Relaxed structures: P63/mmc TaS2(0001) on Pnma ZrPtGe(001)

8 cells of TaS2(0001) on 3 of ZrPtGe(001), with [11-20] along [100]; the film is strained by +3.7% and +0.5% in the plane and −1.7% along its normal. The learned potential PET-MAD placed the film on the substrate, for up to three pairs of terminations. DFT then relaxed up to 6 Å on each side of the interface, with the rest of the substrate held and the rest of the film rigid, and the same atoms of each slab alone.

The interface (18 Ge, 18 Pt, 32 S, 16 Ta and 18 Zr atoms), relaxed in r2SCAN+rVV10:
102
Lattice="0 6.6766 0 -11.9323 0 0 0 0 34.56" pbc="T T F"
Ge -10.943 1.685 6.615
Ge -6.966 1.685 6.615
Ge -2.988 1.685 6.615
Pt -10.938 5.768 6.613
Pt -6.961 5.768 6.613
Pt -2.983 5.768 6.613
Zr -8.954 3.506 7.275
Zr -4.977 3.506 7.275
Zr -0.999 3.506 7.275
Zr -8.954 0.283 8.169
Zr -4.976 0.283 8.169
Zr -0.999 0.283 8.169
Ge -10.94 4.923 8.871
Ge -6.963 4.923 8.871
Ge -2.985 4.923 8.871
Pt -10.938 2.354 9.2
Pt -6.961 2.354 9.2
Pt -2.983 2.354 9.2
Pt -8.949 4.282 10.205
Pt -4.971 4.282 10.205
Pt -0.994 4.282 10.205
Ge -8.95 1.703 10.626
Ge -4.972 1.703 10.626
Ge -0.995 1.703 10.626
Zr -10.939 6.505 11.108
Zr -6.962 6.505 11.108
Zr -2.984 6.505 11.108
Zr -10.94 3.143 12.166
Zr -6.971 3.152 12.181
Zr -2.975 3.151 12.175
Ge -8.967 5.056 12.62
Ge -4.972 5.058 12.596
Ge -0.983 5.059 12.617
Pt -4.973 0.994 13.05
Pt -8.949 1.005 13.075
Pt -1 0.995 13.065
Pt -6.978 5.721 13.974
Pt -2.973 5.722 13.986
Pt -10.943 5.667 14.061
Ge -10.943 1.483 14.477
Ge -6.953 1.566 14.479
Ge -2.991 1.569 14.469
Zr -4.98 3.541 14.899
Zr -8.982 3.53 15.011
Zr -0.973 3.527 14.986
Zr -4.984 0.193 16.117
Zr -8.841 0.048 16.21
Zr -1.096 6.667 16.176
Ge -6.881 4.905 16.369
Ge -3.088 4.88 16.379
Ge -10.931 4.856 16.571
Pt -10.975 2.175 16.806
Pt -2.773 2.32 16.78
Pt -7.106 2.373 16.78
S -4.965 1.143 18.712
S -7.964 2.835 18.936
S -1.954 2.889 18.924
S -4.923 4.53 18.869
S -1.819 6.239 18.873
S -8.072 6.259 18.884
S -10.915 1.27 18.984
S -10.893 4.561 19.066
Ta -2.978 1.197 20.378
Ta -5.938 2.887 20.37
Ta -2.986 4.571 20.421
Ta -5.955 6.169 20.36
Ta -8.95 1.197 20.529
Ta -11.927 2.91 20.545
Ta -8.926 4.569 20.494
Ta -11.913 6.225 20.537
S -4.967 1.185 21.828
S -2.04 2.87 21.937
S -4.962 4.547 21.925
S -2.003 6.237 21.939
S -10.928 1.233 22.032
S -7.879 2.88 21.95
S -7.886 6.22 21.962
S -10.895 4.553 22.059
S -6.912 1.22 24.915
S -0.946 1.22 24.915
S -9.895 2.889 24.915
S -3.929 2.889 24.915
S -6.912 4.559 24.915
S -0.946 4.559 24.915
S -9.895 6.228 24.915
S -3.929 6.228 24.915
Ta -8.892 1.22 26.438
Ta -2.926 1.22 26.438
Ta -11.875 2.889 26.438
Ta -5.909 2.889 26.438
Ta -8.892 4.558 26.438
Ta -2.926 4.558 26.438
Ta -11.875 6.227 26.438
Ta -5.909 6.227 26.438
S -6.913 1.218 27.976
S -0.947 1.218 27.976
S -9.896 2.887 27.976
S -3.93 2.887 27.976
S -6.913 4.556 27.976
S -0.947 4.556 27.976
S -9.896 6.225 27.976
S -3.93 6.225 27.976

The strained slab of P63/mmc TaS2(0001) alone (32 S and 16 Ta atoms), relaxed in r2SCAN+rVV10:
48
Lattice="0 6.6766 0 -11.9323 0 0 0 0 22.4" pbc="T T F"
S -10.916 1.212 6.643
S -4.949 1.213 6.642
S -7.933 2.881 6.642
S -1.967 2.881 6.643
S -10.915 4.551 6.642
S -4.949 4.55 6.642
S -7.932 6.22 6.643
S -1.966 6.22 6.641
Ta -8.936 1.213 8.18
Ta -2.97 1.21 8.18
Ta -11.918 2.882 8.18
Ta -5.954 2.881 8.18
Ta -8.936 4.55 8.18
Ta -2.969 4.553 8.18
Ta -11.919 6.219 8.18
Ta -5.951 6.22 8.18
S -10.914 1.212 9.709
S -4.947 1.213 9.709
S -7.931 2.881 9.709
S -1.965 2.881 9.708
S -4.947 4.55 9.709
S -10.913 4.551 9.709
S -7.93 6.22 9.709
S -1.964 6.22 9.709
S -6.908 1.214 12.692
S -0.941 1.214 12.692
S -9.891 2.883 12.692
S -3.925 2.883 12.692
S -6.908 4.552 12.692
S -0.941 4.552 12.692
S -9.891 6.222 12.692
S -3.925 6.222 12.692
Ta -8.888 1.214 14.214
Ta -2.921 1.214 14.214
Ta -11.871 2.883 14.214
Ta -5.905 2.883 14.214
Ta -8.888 4.552 14.214
Ta -2.921 4.552 14.214
Ta -11.871 6.221 14.214
Ta -5.905 6.221 14.214
S -6.909 1.212 15.752
S -0.943 1.212 15.752
S -9.892 2.881 15.752
S -3.926 2.881 15.752
S -6.909 4.55 15.752
S -0.943 4.55 15.752
S -9.892 6.219 15.752
S -3.926 6.219 15.752

The interface (18 Ge, 18 Pt, 32 S, 16 Ta and 18 Zr atoms), relaxed in r2SCAN+rVV10:
102
Lattice="0 6.6766 0 -11.9323 0 0 0 0 35.84" pbc="T T F"
Pt -8.949 0.665 7.088
Pt -4.971 0.665 7.088
Pt -0.994 0.665 7.088
Ge -10.938 1.848 7.694
Ge -6.961 1.848 7.694
Ge -2.983 1.848 7.694
Pt -10.937 5.584 7.891
Pt -6.96 5.584 7.891
Pt -2.982 5.584 7.891
Zr -8.948 3.595 8.474
Zr -4.971 3.595 8.474
Zr -0.993 3.595 8.474
Zr -8.951 0.109 9.627
Zr -4.974 0.109 9.627
Zr -0.996 0.109 9.627
Ge -10.938 4.817 10.198
Ge -6.96 4.817 10.198
Ge -2.983 4.817 10.198
Pt -10.934 2.219 10.332
Pt -6.957 2.219 10.332
Pt -2.979 2.219 10.332
Pt -8.947 4.268 11.529
Pt -4.97 4.268 11.529
Pt -0.992 4.268 11.529
Ge -8.948 1.726 11.916
Ge -4.97 1.726 11.916
Ge -0.993 1.726 11.916
Zr -10.945 6.493 12.404
Zr -6.962 6.501 12.401
Zr -2.973 6.493 12.405
Zr -10.93 3.07 13.53
Zr -6.959 3.056 13.534
Zr -2.992 3.071 13.533
Ge -8.905 5.014 13.896
Ge -5.013 5.021 13.889
Ge -0.998 4.966 13.975
Pt -4.984 0.972 14.346
Pt -0.999 0.989 14.338
Pt -8.94 0.975 14.36
Pt -10.921 5.703 15.175
Pt -3.003 5.711 15.187
Pt -6.961 5.783 15.267
Ge -10.906 1.522 15.982
Ge -3.022 1.519 15.988
Ge -6.952 1.53 16.059
Zr -8.938 3.48 16.171
Zr -4.98 3.483 16.153
Zr -0.995 3.396 16.438
Zr -0.989 6.605 17.067
Zr -8.938 0.055 17.499
Ge -6.957 4.638 17.531
Ge -10.88 4.75 17.508
Ge -3.038 4.751 17.502
Zr -5.006 0.047 17.587
S -6.988 0.203 19.593
S -0.969 0.158 19.635
S -9.839 1.831 19.562
S -4.021 1.828 19.551
S -0.98 3.439 19.584
S -4.025 5.189 19.708
S -9.924 5.277 19.712
S -6.937 3.551 19.757
Ta -10.94 3.466 21.146
Ta -10.921 0.248 21.215
Ta -4.981 0.219 21.185
Ta -2.014 1.842 21.151
Ta -7.95 1.86 21.219
Ta -4.973 3.48 21.22
Ta -1.977 5.139 21.182
Ta -7.934 5.2 21.265
S -6.928 0.195 22.719
S -1.001 0.164 22.656
S -3.945 1.83 22.703
S -9.915 1.878 22.71
S -0.967 3.485 22.661
S -9.977 5.175 22.684
S -3.956 5.198 22.688
S -6.94 3.527 22.764
S -8.903 0.181 25.655
S -2.937 0.181 25.655
S -11.886 1.85 25.655
S -5.92 1.85 25.655
S -8.903 3.519 25.655
S -2.937 3.519 25.655
S -11.886 5.188 25.655
S -5.92 5.188 25.655
Ta -10.883 0.181 27.177
Ta -4.917 0.181 27.177
Ta -7.9 1.85 27.177
Ta -1.933 1.85 27.177
Ta -10.883 3.519 27.177
Ta -4.917 3.519 27.177
Ta -7.9 5.188 27.177
Ta -1.933 5.188 27.177
S -8.904 0.178 28.715
S -2.938 0.178 28.715
S -11.887 1.847 28.715
S -5.921 1.847 28.715
S -8.904 3.517 28.715
S -2.938 3.517 28.715
S -11.887 5.186 28.715
S -5.921 5.186 28.715

The interface (18 Ge, 18 Pt, 32 S, 16 Ta and 18 Zr atoms), relaxed in r2SCAN+rVV10:
102
Lattice="0 6.6766 0 -11.9323 0 0 0 0 35.84" pbc="T T F"
Ge -10.94 1.614 7.094
Ge -6.962 1.614 7.094
Ge -2.985 1.614 7.094
Zr -8.955 3.359 7.746
Zr -4.978 3.359 7.746
Zr -1 3.359 7.746
Zr -8.952 0.261 8.535
Zr -4.975 0.261 8.535
Zr -0.997 0.261 8.535
Ge -10.941 5.024 8.829
Ge -6.964 5.024 8.829
Ge -2.986 5.024 8.829
Pt -10.938 2.379 9.61
Pt -6.96 2.379 9.61
Pt -2.983 2.379 9.61
Pt -8.949 4.326 10.467
Pt -4.972 4.326 10.467
Pt -0.994 4.326 10.467
Ge -8.949 1.68 10.936
Ge -4.972 1.68 10.936
Ge -0.994 1.68 10.936
Zr -10.939 6.441 11.34
Zr -6.962 6.441 11.34
Zr -2.984 6.441 11.34
Zr -10.938 3.157 12.426
Zr -6.96 3.157 12.426
Zr -2.983 3.157 12.426
Ge -8.953 5.075 12.887
Ge -4.976 5.077 12.882
Ge -0.988 5.059 12.882
Pt -0.99 0.938 13.338
Pt -8.921 0.955 13.343
Pt -5.019 0.955 13.349
Pt -6.965 5.719 14.34
Pt -2.972 5.643 14.361
Pt -10.945 5.657 14.377
Ge -2.998 1.534 14.662
Ge -10.922 1.552 14.682
Ge -6.98 1.605 14.811
Zr -8.944 3.515 15.17
Zr -4.968 3.506 15.151
Zr -1.011 3.49 15.187
Zr -0.978 0.233 16.386
Zr -4.937 0.315 16.449
Zr -9.039 0.312 16.546
Ge -6.965 5.119 16.74
Ge -10.995 5.053 16.827
Ge -2.945 5.14 16.831
Pt -10.984 2.322 16.991
Pt -2.968 2.319 16.955
Pt -6.936 2.207 17.238
Pt -4.965 4.23 17.717
Pt -8.939 4.223 17.767
Pt -1.048 4.04 17.907
S -9.813 0.738 19.644
S -3.956 0.776 19.658
S -6.902 2.375 19.683
S -0.881 2.469 19.701
S -0.865 5.83 19.688
S -6.885 5.764 19.801
S -9.87 4.075 19.873
S -4 4.085 19.856
Ta -1.969 0.762 21.21
Ta -1.912 4.149 21.242
Ta -7.899 0.725 21.273
Ta -10.881 2.383 21.281
Ta -4.915 2.368 21.314
Ta -7.896 4.116 21.308
Ta -10.881 5.815 21.269
Ta -4.917 5.809 21.331
S -0.954 2.439 22.727
S -9.861 0.762 22.782
S -3.868 0.766 22.805
S -6.899 2.41 22.759
S -9.915 4.097 22.801
S -3.905 4.083 22.786
S -6.896 5.758 22.844
S -0.944 5.799 22.752
S -11.829 0.762 25.734
S -5.863 0.762 25.734
S -8.846 2.431 25.734
S -2.88 2.431 25.734
S -11.829 4.1 25.734
S -5.863 4.1 25.734
S -8.846 5.769 25.734
S -2.88 5.769 25.734
Ta -7.843 0.761 27.256
Ta -1.877 0.761 27.256
Ta -10.826 2.431 27.256
Ta -4.86 2.431 27.256
Ta -7.843 4.1 27.256
Ta -1.877 4.1 27.256
Ta -10.826 5.769 27.256
Ta -4.86 5.769 27.256
S -11.831 0.759 28.794
S -5.864 0.759 28.794
S -8.847 2.428 28.794
S -2.881 2.428 28.794
S -11.831 4.098 28.794
S -5.864 4.098 28.794
S -8.847 5.767 28.794
S -2.881 5.767 28.794
